Relaxed point defects in SbITe6Mg8 (Pmn21)

Each is one defect in a periodic cell, named by the atoms that it adds and removes. Nearby atoms may have rearranged, and its site needn't be the most stable one. Unless it was free, the lattice is the bulk crystal's, which may come from another functional.

I in place of one Mg atom (I5Mg31Sb4Te24, charge +3), relaxed in r2SCAN+rVV10:
64
Lattice="-9.1164 0 7.4589 -9.1164 0 -7.4589 0 -15.9562 0" pbc="T T T"
Sb -9.038 -14.773 -7.369
I -6.843 -9.853 -4.921
Mg -8.948 -14.793 -4.681
Mg -11.394 -10.692 -4.722
Mg -9.274 -6.448 -4.718
Mg -11.824 -2.708 -4.665
Mg -6.876 -2.762 -4.647
Te -11.068 -13.246 -3.686
Te -6.927 -5.36 -3.712
Te -11.533 -5.271 -3.66
Te -6.307 -14.457 -3.578
Te -9.387 -9.046 -3.593
I -9.316 -1.538 -3.628
Sb -4.998 -1.092 -3.341
Mg -13.606 -9.219 -1.072
Mg -13.782 -1.605 -1.148
Mg -16.027 -13.469 -0.856
Mg -6.853 -13.538 -0.871
Mg -1.934 -13.252 -0.857
Mg -10.972 -13.214 -0.923
Mg -16.043 -5.372 -0.908
Mg -11.512 -5.353 -0.869
Mg -6.943 -5.411 -0.92
Mg -2.394 -5.349 -0.927
Mg -4.591 -9.327 -0.764
Mg -9.111 -9.348 -0.742
Mg -9.22 -1.358 -0.672
Mg -4.676 -1.418 -0.52
Te -15.93 -10.685 -0.359
I -13.474 -14.692 -0.087
Te -6.827 -10.805 -0.113
Te -11.465 -10.644 -0.025
Te -2.252 -10.627 -0.028
Te -13.775 -6.696 0.032
Te -9.229 -6.683 0.01
Te -4.651 -6.677 0.004
Te -0.106 -6.676 -0.022
Te -6.994 -2.813 0.046
Te -2.329 -2.743 0.034
Te -16.004 -2.757 0.058
Te -11.537 -2.698 0.064
Sb -9.033 -14.755 0.152
I -4.363 -14.555 0.186
Mg -12.94 -14.83 2.664
Mg -11.272 -10.651 2.729
Mg -6.824 -10.519 2.707
Mg -8.804 -14.4 2.833
Mg -4.65 -6.589 2.795
Mg -13.684 -6.483 2.796
Mg -9.258 -6.475 2.787
Mg -6.816 -2.731 2.806
Mg -11.72 -2.43 2.792
Mg -4.339 -14.516 3.143
Te -4.502 -9.258 3.619
Te -9.112 -9.164 3.628
Te -11.512 -5.039 3.748
Sb -4.771 -1.169 3.651
Te -11.134 -13.199 3.815
Te -6.941 -5.321 3.769
I -9.255 -1.29 3.786
Te -6.601 -13.057 3.865
Te -13.355 -9.094 3.865
Mg -9.188 -9.243 6.407
Mg -9.156 -1.378 6.736

I in place of one Mg atom (I5Mg31Sb4Te24, charge -1), loosely relaxed in r2SCAN+rVV10:
64
Lattice="-9.1164 0 7.4589 -9.1164 0 -7.4589 0 -15.9562 0" pbc="T T T"
I -8.131 -14.351 -5.873
Mg -11.426 -10.719 -4.552
Mg -6.806 -10.587 -4.589
Mg -9.133 -6.681 -4.647
Mg -6.722 -2.664 -4.558
Mg -11.597 -2.7 -4.55
Te -11.213 -13.297 -3.752
Te -9.134 -9.297 -3.723
Te -13.654 -9.249 -3.695
Te -11.399 -5.359 -3.705
Te -6.871 -5.338 -3.719
I -9.172 -1.481 -3.656
Sb -4.574 -1.224 -3.703
Te -6.429 -12.975 -3.344
Mg -16.168 -13.262 -0.981
Mg -11.156 -13.249 -1.035
Mg -2.459 -13.126 -1.029
Mg -13.707 -1.521 -1.003
Mg -4.56 -1.502 -1.001
Mg -13.712 -9.297 -0.912
Mg -9.152 -9.315 -0.93
Mg -4.605 -9.312 -0.943
Mg -11.415 -5.372 -0.915
Mg -6.868 -5.369 -0.926
Mg -2.315 -5.39 -0.897
Mg -15.98 -5.337 -0.892
Mg -9.134 -1.314 -0.791
Mg -7.128 -13.267 -0.741
I -13.651 -14.591 -0.066
Te -15.958 -10.646 0.04
Te -11.439 -10.628 -0.016
Te -13.702 -6.659 0.03
Te -9.141 -6.686 0.027
Te -4.6 -6.687 0.027
Te -0.019 -6.698 0.011
Te -11.408 -2.753 0.001
Te -6.866 -2.747 -0.007
I -4.618 -14.651 0.124
Te -6.872 -10.574 0.057
Te -2.352 -10.601 0.072
Te -2.326 -2.791 0.092
Te -16.004 -2.715 0.083
Sb -9.21 -14.739 0.157
Mg -9.005 -14.415 2.845
Mg -11.408 -10.59 2.771
Mg -6.823 -10.513 2.827
Mg -9.132 -6.672 2.823
Mg -13.666 -6.592 2.83
Mg -4.569 -6.642 2.828
Mg -11.656 -2.707 2.767
Mg -6.626 -2.744 2.761
Mg -13.712 -14.595 2.922
Mg -4.394 -14.574 3.112
I -9.128 -1.503 3.633
Te -11.397 -13.216 3.652
Te -6.683 -13.129 3.697
Te -13.637 -9.203 3.728
Te -9.14 -9.29 3.779
Te -11.375 -5.305 3.763
Te -6.865 -5.344 3.761
Sb -4.614 -1.249 3.763
Sb -9.396 -14.763 6.569
Mg -9.144 -9.356 6.581
Mg -9.19 -1.519 6.599

I in place of one Mg atom (I5Mg31Sb4Te24, charge -3), loosely relaxed in r2SCAN+rVV10:
64
Lattice="-9.1164 0 7.4589 -9.1164 0 -7.4589 0 -15.9562 0" pbc="T T T"
I -9.137 -0.388 -5.199
Mg -9.122 -6.573 -4.679
Mg -11.378 -10.671 -4.613
Mg -6.83 -10.668 -4.612
Mg -11.243 -2.414 -4.629
Mg -7.032 -2.406 -4.635
Te -11.473 -5.274 -3.9
Te -6.773 -5.275 -3.901
Te -9.106 -9.209 -3.821
Te -11.166 -13.214 -3.72
Te -7.046 -13.213 -3.722
Sb -13.502 -1.177 -3.64
Sb -4.771 -1.181 -3.636
I -9.129 -2.693 -2.535
Mg -16.043 -13.132 -1.159
Mg -2.144 -13.146 -1.162
Mg -6.906 -5.151 -1.089
Mg -11.351 -5.145 -1.088
Mg -11.073 -13.307 -0.966
Mg -7.121 -13.31 -0.965
Mg -13.667 -9.267 -1.023
Mg -4.541 -9.273 -1.027
Mg -9.105 -9.221 -1.041
Mg -15.933 -5.389 -0.916
Mg -2.324 -5.382 -0.918
Mg -13.679 -1.413 -0.946
Mg -4.598 -1.414 -0.941
Te -11.377 -10.574 -0.141
Te -6.832 -10.574 -0.139
Te -13.576 -6.637 -0.11
Te -9.129 -6.577 -0.095
Te -4.676 -6.644 -0.114
Mg -9.13 -1.324 -0.056
I -13.71 -14.517 0.019
I -4.486 -14.521 0.029
Te -15.912 -10.576 -0.003
Te -2.3 -10.59 -0.004
Te -15.937 -2.782 -0.027
Te -2.331 -2.774 -0.026
Te -11.578 -2.733 0.312
Te -6.692 -2.742 0.319
Sb -9.099 -14.609 0.437
Mg -11.433 -10.426 2.635
Mg -6.767 -10.406 2.635
Mg -13.673 -6.616 2.673
Mg -9.123 -6.588 2.716
Mg -4.574 -6.611 2.669
Mg -13.879 -14.513 3.078
Mg -4.335 -14.508 3.083
Mg -11.8 -2.744 3.054
Mg -6.483 -2.734 3.063
Mg -9.092 -14.278 3.285
Te -11.671 -12.962 3.545
Te -6.525 -12.936 3.548
Te -13.709 -9.194 3.644
Te -4.492 -9.186 3.648
Te -9.105 -9.232 3.667
I -9.143 -1.838 3.658
Te -11.415 -5.421 3.755
Te -6.832 -5.419 3.759
Sb -9.086 -14.701 6.091
Mg -9.11 -9.326 6.497
Mg -9.132 -1.276 6.986
Te -9.129 -6.688 7.428

I in place of one Mg atom (I5Mg31Sb4Te24, charge +2, atomic moments summing to 0.6 μB), relaxed in r2SCAN+rVV10:
64
Lattice="-9.1164 0 7.4589 -9.1164 0 -7.4589 0 -15.9562 0" pbc="T T T"
I -7.35 -10.092 -5.251
Mg -8.936 -14.713 -4.683
Mg -6.872 -2.751 -4.652
Mg -11.805 -2.735 -4.672
Mg -11.324 -10.56 -4.649
Mg -9.265 -6.562 -4.647
Te -11.08 -13.19 -3.713
Te -11.518 -5.278 -3.656
Te -6.939 -5.34 -3.713
I -9.313 -1.502 -3.663
Te -6.301 -14.428 -3.558
Te -4.416 -9.176 -3.596
Sb -4.995 -1.073 -3.361
Te -9.397 -9.024 -3.345
Mg -13.516 -9.199 -1.069
Mg -13.769 -1.599 -1.145
Mg -16.014 -13.458 -0.99
Mg -10.992 -13.187 -0.95
Mg -16.054 -5.392 -0.863
Mg -11.503 -5.358 -0.865
Mg -6.928 -5.419 -0.924
Mg -2.38 -5.379 -0.908
Mg -6.843 -13.481 -0.835
Mg -1.88 -13.201 -0.843
Mg -4.531 -9.317 -0.814
Mg -9.212 -1.373 -0.709
Te -15.805 -10.716 -0.577
Mg -9.083 -9.344 -0.576
Mg -4.669 -1.424 -0.549
I -13.475 -14.689 -0.093
Te -6.766 -10.783 -0.049
Te -2.185 -10.589 0.022
Te -13.763 -6.686 0.049
Te -4.648 -6.674 0.036
Te -0.105 -6.714 0.019
Te -16.005 -2.752 0.049
Te -2.319 -2.749 0.022
Sb -9.047 -14.758 0.067
Sb -18.104 -14.747 0.084
I -4.331 -14.558 0.142
Te -11.449 -10.658 0.055
Te -9.217 -6.64 0.068
Te -6.985 -2.813 0.054
Te -11.527 -2.699 0.068
Mg -12.96 -14.755 2.668
Mg -8.849 -14.407 2.743
Mg -11.38 -10.573 2.82
Mg -6.82 -10.539 2.761
Mg -13.733 -6.597 2.836
Mg -4.658 -6.586 2.827
Mg -9.27 -6.46 2.838
Mg -6.798 -2.724 2.819
Mg -11.721 -2.451 2.801
Mg -4.298 -14.535 3.075
Te -9.121 -9.158 3.606
Te -4.521 -9.243 3.626
Sb -4.732 -1.18 3.648
Te -6.602 -13.154 3.728
Te -11.113 -13.173 3.822
Te -6.945 -5.302 3.809
Te -11.565 -5.068 3.765
I -9.254 -1.288 3.779
Mg -9.092 -9.283 6.386
Mg -9.157 -1.354 6.745

I in place of one Mg atom (I5Mg31Sb4Te24, charge -2, atomic moments summing to 0.5 μB), relaxed in r2SCAN+rVV10:
64
Lattice="-9.1164 0 7.4589 -9.1164 0 -7.4589 0 -15.9562 0" pbc="T T T"
I -7.63 -14.659 -5.788
Mg -9.117 -6.714 -4.667
Mg -11.437 -10.799 -4.6
Mg -11.588 -2.738 -4.593
Mg -6.693 -2.592 -4.59
Mg -6.74 -10.63 -4.493
Te -10.998 -13.346 -3.757
Te -6.893 -5.297 -3.753
Te -13.64 -9.288 -3.675
Te -9.126 -9.347 -3.743
Te -11.4 -5.403 -3.737
Sb -13.709 -1.306 -3.699
Sb -4.536 -1.172 -3.696
I -9.182 -1.539 -3.604
Te -5.86 -12.736 -2.908
Mg -3.116 -13.009 -1.55
Mg -11.013 -13.269 -1.001
Mg -6.874 -5.375 -0.958
Mg -13.696 -1.531 -1.001
Mg -4.522 -1.462 -0.988
Mg -16.355 -13.365 -0.879
Mg -13.786 -9.318 -0.884
Mg -9.191 -9.292 -0.944
Mg -4.666 -9.319 -0.95
Mg -11.444 -5.365 -0.943
Mg -2.305 -5.351 -0.894
Mg -16.042 -5.281 -0.903
Mg -9.101 -1.303 -0.745
Mg -7.112 -13.266 -0.563
I -13.499 -14.625 -0.262
Te -11.465 -10.607 -0.063
Te -2.467 -10.701 0.011
Te -9.165 -6.666 0.016
Te -4.599 -6.671 0.006
Te -0.039 -6.735 -0.005
Te -13.754 -6.633 -0.011
Te -11.395 -2.76 0.011
Te -6.825 -2.767 -0.036
Te -16.065 -2.639 0.048
Te -16 -10.714 0.128
Te -2.247 -2.73 0.063
Te -6.945 -10.508 0.168
Sb -9.139 -14.778 0.318
I -4.624 -14.751 0.299
Mg -14.027 -14.613 2.732
Mg -11.42 -10.55 2.733
Mg -6.602 -2.787 2.728
Mg -9.153 -6.69 2.828
Mg -4.578 -6.694 2.808
Mg -13.682 -6.509 2.787
Mg -11.623 -2.668 2.78
Mg -6.846 -10.551 2.929
Mg -8.953 -14.48 3.112
Mg -4.252 -14.6 3.231
Te -11.46 -13.239 3.241
Te -13.62 -9.091 3.709
Te -6.863 -5.386 3.747
I -9.064 -1.623 3.656
Te -6.564 -13.152 3.808
Te -9.165 -9.3 3.839
Te -11.382 -5.283 3.758
Sb -9.791 -14.47 6.204
Mg -9.219 -9.444 6.646
Mg -9.202 -1.156 6.657

Te in place of one Mg atom (I4Mg31Sb4Te25, charge +4), loosely relaxed in r2SCAN+rVV10:
64
Lattice="-9.1164 0 7.4589 -9.1164 0 -7.4589 0 -15.9562 0" pbc="T T T"
Sb -9.121 -14.768 -7.29
Te -9.112 -6.812 -7.32
Mg -11.205 -2.037 -5.167
Mg -7.024 -2.036 -5.162
Mg -11.603 -10.634 -4.766
Mg -6.633 -10.634 -4.768
Mg -9.121 -14.226 -4.635
Te -9.118 -6.872 -4.499
Te -9.116 -9.584 -3.789
Te -11.498 -13.212 -3.664
Te -6.738 -13.216 -3.673
Te -13.656 -9.133 -3.736
Te -4.582 -9.13 -3.735
Te -12.011 -4.328 -3.732
Te -6.216 -4.325 -3.729
Sb -13.568 -1.797 -3.614
Sb -4.661 -1.796 -3.612
I -9.114 -1.076 -3.572
Mg -13.645 -9.285 -0.955
Mg -4.592 -9.283 -0.953
Mg -11.463 -5.214 -1.014
Mg -6.765 -5.217 -1.013
Mg -16.196 -13.33 -0.911
Mg -2.045 -13.33 -0.91
Mg -11.214 -13.183 -0.883
Mg -7.021 -13.18 -0.892
Mg -2.325 -5.45 -0.854
Mg -9.119 -9.354 -0.845
Mg -15.901 -5.446 -0.847
Mg -13.559 -1.521 -0.841
Mg -4.673 -1.524 -0.838
Mg -9.114 -1.289 -0.488
Te -9.115 -6.609 -0.328
Te -16.017 -2.709 -0.296
Te -2.214 -2.714 -0.303
Te -15.89 -10.686 -0.066
Te -2.349 -10.688 -0.062
I -13.679 -14.711 0.037
I -4.563 -14.711 0.036
Sb -9.115 -14.625 -0.022
Te -13.609 -6.655 0.017
Te -4.616 -6.654 0.02
Te -11.433 -10.602 0.071
Te -6.805 -10.601 0.068
Te -11.346 -2.736 0.184
Te -6.886 -2.74 0.187
Mg -9.114 -6.923 2.538
Mg -9.117 -14.34 2.655
Mg -13.563 -6.483 2.793
Mg -4.671 -6.483 2.797
Mg -13.798 -14.809 2.925
Mg -4.435 -14.805 2.925
Mg -11.501 -10.705 2.882
Mg -6.738 -10.706 2.88
Mg -11.428 -2.984 2.913
Mg -6.803 -2.983 2.916
I -9.115 -1.328 3.607
Te -9.119 -9.479 3.716
Te -11.526 -13.455 3.775
Te -6.708 -13.454 3.773
Te -11.169 -5.553 3.82
Te -7.064 -5.549 3.829
Mg -9.117 -1.216 6.429
Mg -9.12 -9.511 6.506

Sb in place of one Mg atom (I4Mg31Sb5Te24, charge +3), relaxed in r2SCAN+rVV10:
64
Lattice="-9.1164 0 7.4589 -9.1164 0 -7.4589 0 -15.9562 0" pbc="T T T"
Mg -9.186 -6.456 -4.797
Mg -8.937 -14.717 -4.74
Mg -11.371 -10.612 -4.705
Mg -11.791 -2.763 -4.727
Mg -6.883 -2.668 -4.698
Sb -6.86 -10.782 -4.538
Te -9.055 -9.153 -3.779
Te -11.06 -13.199 -3.721
Te -11.482 -5.343 -3.723
Te -6.947 -5.256 -3.719
I -9.327 -1.465 -3.687
Te -6.271 -14.356 -3.649
Sb -4.984 -1.016 -3.415
Mg -13.789 -1.569 -1.194
Mg -10.964 -13.21 -0.951
Mg -13.622 -9.226 -0.978
Mg -16.069 -5.331 -0.995
Mg -2.444 -5.328 -0.973
Mg -6.858 -13.506 -0.926
Mg -16.022 -13.269 -0.878
Mg -1.925 -13.225 -0.878
Mg -9.113 -9.328 -0.878
Mg -4.615 -9.316 -0.902
Mg -6.953 -5.405 -0.919
Mg -11.495 -5.329 -0.923
Mg -9.224 -1.342 -0.719
Mg -4.683 -1.37 -0.593
Te -6.841 -10.78 -0.161
I -13.487 -14.641 -0.14
Te -13.795 -6.638 -0.054
Te -0.128 -6.62 -0.088
Sb -18.094 -14.708 0.027
Te -11.43 -10.629 -0.035
Te -2.312 -10.608 -0.03
Te -9.243 -6.697 -0.015
Te -4.666 -6.7 -0.022
Te -6.986 -2.788 -0.01
Te -16.015 -2.73 0.005
Te -11.546 -2.678 0.029
Te -2.334 -2.708 -0.047
Sb -9.015 -14.745 0.121
I -4.367 -14.519 0.143
Te -15.944 -10.56 0.084
Mg -12.86 -14.839 2.59
Mg -11.307 -10.604 2.734
Mg -6.817 -10.524 2.678
Mg -13.835 -6.503 2.697
Mg -8.782 -14.378 2.805
Mg -4.658 -6.623 2.788
Mg -9.266 -6.546 2.779
Mg -6.804 -2.698 2.752
Mg -11.73 -2.526 2.765
Mg -4.325 -14.52 3.107
Sb -4.714 -1.19 3.594
Te -4.525 -9.272 3.693
Te -13.706 -9.234 3.659
Te -9.102 -9.21 3.707
Te -6.958 -5.303 3.689
Te -11.593 -5.167 3.688
I -9.278 -1.308 3.737
Te -11.118 -13.167 3.786
Te -6.576 -13.047 3.833
Mg -9.205 -9.24 6.51
Mg -9.154 -1.324 6.689

Sb in place of one Mg atom (I4Mg31Sb5Te24, charge +2, atomic moments summing to 0.5 μB), relaxed in r2SCAN+rVV10:
64
Lattice="-9.1164 0 7.4589 -9.1164 0 -7.4589 0 -15.9562 0" pbc="T T T"
Mg -9 -14.603 -4.732
Mg -11.421 -10.615 -4.693
Mg -9.186 -6.486 -4.745
Mg -11.735 -2.716 -4.712
Mg -6.782 -2.69 -4.698
Sb -6.853 -10.734 -4.561
Te -6.486 -13.691 -3.719
Te -11.193 -13.203 -3.723
Te -9.186 -9.143 -3.721
Te -11.467 -5.309 -3.715
Te -6.917 -5.292 -3.719
I -9.243 -1.419 -3.707
Sb -4.801 -1.129 -3.598
Mg -13.739 -1.59 -1.101
Mg -11.029 -13.229 -0.951
Mg -13.619 -9.243 -0.969
Mg -16.037 -5.353 -0.981
Mg -2.38 -5.35 -0.952
Mg -6.907 -13.372 -0.918
Mg -16.064 -13.339 -0.93
Mg -1.98 -13.26 -0.9
Mg -9.131 -9.303 -0.865
Mg -4.588 -9.298 -0.878
Mg -6.913 -5.377 -0.919
Mg -11.467 -5.334 -0.918
Mg -4.639 -1.446 -0.859
Mg -9.187 -1.354 -0.743
I -13.53 -14.62 -0.103
Te -6.841 -10.692 -0.094
Sb -18.148 -14.736 0.031
Sb -9.022 -14.736 0.049
Te -15.927 -10.624 -0.009
Te -11.426 -10.634 -0.014
Te -2.31 -10.634 -0.017
Te -13.759 -6.655 -0.031
Te -9.2 -6.677 -0.008
Te -4.629 -6.68 -0.003
Te -0.081 -6.658 -0.046
Te -16.016 -2.754 -0.001
Te -6.927 -2.764 -0.001
Te -2.32 -2.727 -0.029
I -4.437 -14.568 0.07
Te -11.475 -2.716 0.053
Mg -13.173 -14.715 2.717
Mg -8.879 -14.443 2.745
Mg -6.829 -10.549 2.727
Mg -13.781 -6.54 2.732
Mg -11.283 -10.626 2.755
Mg -9.206 -6.586 2.782
Mg -4.628 -6.615 2.8
Mg -6.745 -2.689 2.766
Mg -11.755 -2.619 2.81
Mg -4.4 -14.569 3.034
Te -4.552 -9.263 3.708
Te -13.616 -9.237 3.706
Te -9.092 -9.23 3.731
Te -11.509 -5.269 3.713
Te -6.925 -5.307 3.701
I -9.235 -1.347 3.72
Sb -4.667 -1.212 3.685
Te -11.176 -13.201 3.763
Te -6.656 -13.117 3.776
Mg -9.187 -9.275 6.53
Mg -9.151 -1.348 6.663

Mg in place of one I atom (I3Mg33Sb4Te24, charge +1), relaxed in r2SCAN+rVV10:
64
Lattice="-9.1164 0 7.4589 -9.1164 0 -7.4589 0 -15.9562 0" pbc="T T T"
Te -9.116 -6.745 -7.419
Sb -9.122 -14.832 -7.23
Mg -9.107 -12.521 -5.67
Mg -9.116 -6.738 -4.615
Mg -11.558 -10.605 -4.466
Mg -6.659 -10.616 -4.459
Mg -11.233 -2.592 -4.487
Mg -6.954 -2.61 -4.52
Mg -9.162 -15.665 -4.365
Te -11.27 -13.342 -3.806
Te -6.963 -13.345 -3.806
Te -9.108 -9.439 -3.713
Te -11.332 -5.336 -3.69
Te -6.899 -5.336 -3.689
Sb -13.555 -1.311 -3.728
Sb -4.663 -1.31 -3.729
Te -13.79 -9.265 -3.62
Te -4.434 -9.263 -3.621
Mg -9.12 -1.416 -1.342
Mg -11.12 -13.306 -0.975
Mg -7.112 -13.306 -0.976
Mg -13.663 -1.631 -1.022
Mg -4.567 -1.64 -1.02
Mg -16.118 -13.469 -0.938
Mg -2.115 -13.461 -0.943
Mg -9.114 -9.386 -0.875
Mg -15.975 -5.363 -0.877
Mg -11.398 -5.423 -0.892
Mg -6.842 -5.421 -0.889
Mg -2.262 -5.362 -0.874
Mg -13.73 -9.353 -0.812
Mg -4.497 -9.351 -0.814
Sb -9.116 -14.898 -0.099
Te -11.301 -2.763 -0.066
Te -6.933 -2.762 -0.065
I -13.627 -14.653 -0.024
I -4.603 -14.651 -0.028
Te -11.435 -10.71 0.016
Te -6.792 -10.71 0.016
Te -9.12 -6.767 0.036
Te -2.194 -10.814 0.146
Te -13.708 -6.718 0.072
Te -4.531 -6.717 0.071
Te -15.988 -2.743 0.094
Te -2.248 -2.749 0.112
Te -16.031 -10.822 0.151
Mg -9.117 -14.589 2.612
Mg -11.671 -2.727 2.707
Mg -6.545 -2.726 2.706
Mg -11.35 -10.671 2.823
Mg -6.872 -10.677 2.823
Mg -9.116 -6.674 2.833
Mg -13.688 -14.684 2.947
Mg -4.545 -14.687 2.943
Mg -13.681 -6.589 2.877
Mg -4.552 -6.589 2.877
Te -11.374 -13.314 3.737
Te -6.856 -13.319 3.74
I -9.113 -1.401 3.73
Te -9.11 -9.328 3.782
Te -11.366 -5.308 3.772
Te -6.866 -5.306 3.77
Mg -9.11 -9.352 6.573
Mg -9.126 -1.442 6.638

Mg in place of one I atom (I3Mg33Sb4Te24, charge +3), relaxed in r2SCAN+rVV10:
64
Lattice="-9.1164 0 7.4589 -9.1164 0 -7.4589 0 -15.9562 0" pbc="T T T"
Te -9.136 -6.764 -7.428
Sb -9.07 -14.748 -6.891
Mg -9.108 -12.092 -5.849
Mg -11.892 -3.039 -4.826
Mg -6.411 -3.041 -4.832
Mg -9.13 -6.774 -4.66
Mg -11.623 -10.435 -4.631
Mg -6.592 -10.396 -4.643
Mg -9.049 -14.625 -3.83
Te -11.426 -13.113 -3.82
Te -6.717 -13.07 -3.819
Te -9.111 -9.489 -3.802
Te -11.382 -5.476 -3.656
Te -6.87 -5.487 -3.663
Sb -13.527 -1.256 -3.669
Sb -4.805 -1.239 -3.661
Mg -11.28 -13.264 -1.024
Mg -6.873 -13.257 -1.026
Mg -13.649 -1.629 -0.99
Mg -4.637 -1.629 -0.983
Mg -16.172 -13.522 -0.949
Mg -1.983 -13.529 -0.946
Mg -9.115 -9.466 -0.925
Mg -15.996 -5.455 -0.926
Mg -11.426 -5.493 -0.851
Mg -6.843 -5.512 -0.857
Mg -2.27 -5.439 -0.93
Mg -13.678 -9.355 -0.832
Mg -4.542 -9.351 -0.836
Sb -9.074 -14.849 -0.559
Mg -9.132 -1.586 -0.258
Te -16.02 -2.785 -0.065
Te -2.257 -2.77 -0.058
I -13.639 -14.683 -0.041
I -4.523 -14.681 -0.044
Te -16.035 -10.805 0.014
Te -2.193 -10.819 0.02
Te -11.428 -10.73 0.042
Te -6.795 -10.721 0.04
Te -9.137 -6.838 -0.026
Te -13.738 -6.751 0.089
Te -4.52 -6.747 0.088
Te -11.472 -2.884 0.179
Te -6.807 -2.91 0.175
Mg -9.077 -14.53 2.301
Mg -11.319 -10.747 2.84
Mg -6.893 -10.735 2.838
Mg -9.127 -6.698 2.764
Mg -13.641 -14.667 2.897
Mg -4.533 -14.672 2.896
Mg -13.613 -6.668 2.881
Mg -4.624 -6.68 2.883
Mg -11.738 -2.696 2.972
Mg -6.583 -2.718 2.97
Te -11.272 -13.417 3.691
Te -6.893 -13.402 3.69
Te -9.11 -9.337 3.71
I -9.144 -1.283 3.737
Te -13.471 -9.288 3.843
Te -4.732 -9.3 3.846
Te -6.896 -5.36 3.767
Te -11.35 -5.334 3.761
Mg -9.12 -9.314 6.459
Mg -9.135 -1.267 6.767

Mg in place of one I atom (I3Mg33Sb4Te24, charge -1), relaxed in r2SCAN+rVV10:
64
Lattice="-9.1164 0 7.4589 -9.1164 0 -7.4589 0 -15.9562 0" pbc="T T T"
Sb -9.157 -14.806 -6.871
Mg -10.932 -3.082 -5.052
Mg -7.402 -2.758 -4.942
Mg -9.086 -6.761 -4.665
Mg -11.424 -10.563 -4.637
Mg -6.789 -10.579 -4.634
Mg -9.54 -0.633 -4.57
Sb -13.105 -1.451 -3.972
Sb -4.979 -1.467 -4.001
Te -11.389 -5.513 -3.77
Te -6.877 -5.344 -3.811
Te -9.1 -9.367 -3.681
Te -13.709 -9.268 -3.695
Te -4.537 -9.221 -3.706
Te -11.517 -13.081 -3.535
Te -6.634 -13.089 -3.518
Mg -9.057 -14.361 -2.913
Mg -9.133 -1.045 -1.417
Mg -4.707 -1.676 -1.307
Mg -13.513 -1.649 -1.264
Mg -2.256 -5.41 -1.113
Mg -15.972 -5.34 -1.073
Mg -11.37 -5.274 -0.969
Mg -6.865 -5.25 -1.01
Mg -13.694 -9.269 -0.899
Mg -9.113 -9.327 -0.875
Mg -4.554 -9.26 -0.908
Mg -11.336 -13.116 -0.757
Mg -16.233 -13.451 -0.663
Mg -2.015 -13.407 -0.707
Mg -6.861 -13.108 -0.735
Te -2.33 -2.768 -0.362
Te -15.908 -2.7 -0.296
Te -9.103 -6.666 -0.079
Te -13.686 -6.607 -0.064
Te -4.567 -6.601 -0.072
Te -11.197 -2.625 -0.107
Te -7.016 -2.606 -0.105
Sb -9.099 -14.546 0.021
Te -15.929 -10.703 0.027
Te -2.31 -10.671 0.023
I -13.652 -14.663 0.071
I -4.562 -14.659 0.088
Te -11.433 -10.515 0.159
Te -6.799 -10.511 0.18
Mg -6.36 -2.631 2.63
Mg -9.088 -6.691 2.703
Mg -4.609 -6.664 2.73
Mg -13.682 -6.598 2.739
Mg -11.743 -2.655 2.658
Mg -9.099 -14.479 2.759
Mg -11.403 -10.677 2.963
Mg -6.832 -10.73 2.983
Mg -13.701 -14.781 3.124
Mg -4.462 -14.762 3.108
Te -11.348 -5.317 3.56
Te -6.858 -5.265 3.586
I -9.085 -1.318 3.645
Te -9.105 -9.31 3.789
Te -6.811 -13.394 3.939
Te -11.381 -13.344 3.904
Mg -9.111 -9.35 6.596
Mg -9.128 -1.25 6.707
Te -9.105 -6.681 7.421

Mg in place of one I atom (I3Mg33Sb4Te24, charge -3), relaxed in r2SCAN+rVV10:
64
Lattice="-9.1164 0 7.4589 -9.1164 0 -7.4589 0 -15.9562 0" pbc="T T T"
Te -9.081 -6.632 -7.416
Mg -8.921 -1.418 -6.661
Mg -10.873 -2.926 -4.953
Mg -9.079 -14.49 -4.905
Mg -6.819 -10.558 -4.757
Mg -11.447 -10.445 -4.76
Mg -9.077 -6.589 -4.58
Te -11.399 -13.01 -3.852
Mg -7.951 -2.431 -3.864
Te -6.81 -13.123 -3.814
Te -9.103 -9.269 -3.782
Sb -5.174 -1.422 -3.843
Sb -12.975 -1.297 -3.815
Te -11.446 -5.429 -3.714
Te -6.857 -5.252 -3.656
Mg -10.112 -0.523 -3.176
Mg -16.122 -13.287 -1.053
Mg -11.121 -13.28 -1.088
Mg -7.137 -13.342 -1.056
Mg -4.709 -1.64 -1.129
Mg -13.337 -1.49 -1.086
Mg -2.039 -13.285 -0.999
Mg -13.656 -9.253 -0.988
Mg -9.103 -9.292 -0.977
Mg -4.59 -9.296 -1.015
Mg -15.916 -5.275 -0.921
Mg -11.394 -5.252 -0.907
Mg -2.261 -5.312 -0.926
Mg -8.79 -1.789 -0.909
Mg -6.82 -5.169 -0.849
Te -15.861 -2.535 -0.762
Te -2.248 -2.661 -0.302
Sb -9.161 -14.943 -0.181
I -13.625 -14.556 -0.051
I -4.56 -14.573 -0.089
Te -6.839 -10.684 -0.072
Te -15.928 -10.616 -0.11
Te -11.396 -10.643 -0.075
Te -2.292 -10.599 -0.108
Te -13.659 -6.652 0.019
Te -9.102 -6.661 -0.049
Te -4.557 -6.686 -0.048
Te -11.284 -2.751 0.248
Te -6.622 -2.764 0.569
Mg -9.166 -14.629 2.559
Mg -11.425 -10.672 2.737
Mg -6.842 -10.708 2.737
Mg -9.148 -6.656 2.738
Mg -4.614 -6.615 2.739
Mg -13.728 -6.555 2.834
Mg -4.385 -14.672 2.899
Mg -11.877 -2.648 2.99
Mg -13.779 -14.774 3.051
Te -6.796 -13.371 3.586
Te -11.446 -13.308 3.646
Te -13.66 -9.248 3.645
Te -9.128 -9.334 3.664
Te -4.641 -9.25 3.671
Te -11.39 -5.356 3.736
Te -6.885 -5.412 3.742
Mg -6.462 -2.583 3.671
I -9.272 -1.31 3.663
Mg -9.105 -9.244 6.483
Sb -9.066 -14.756 7.264
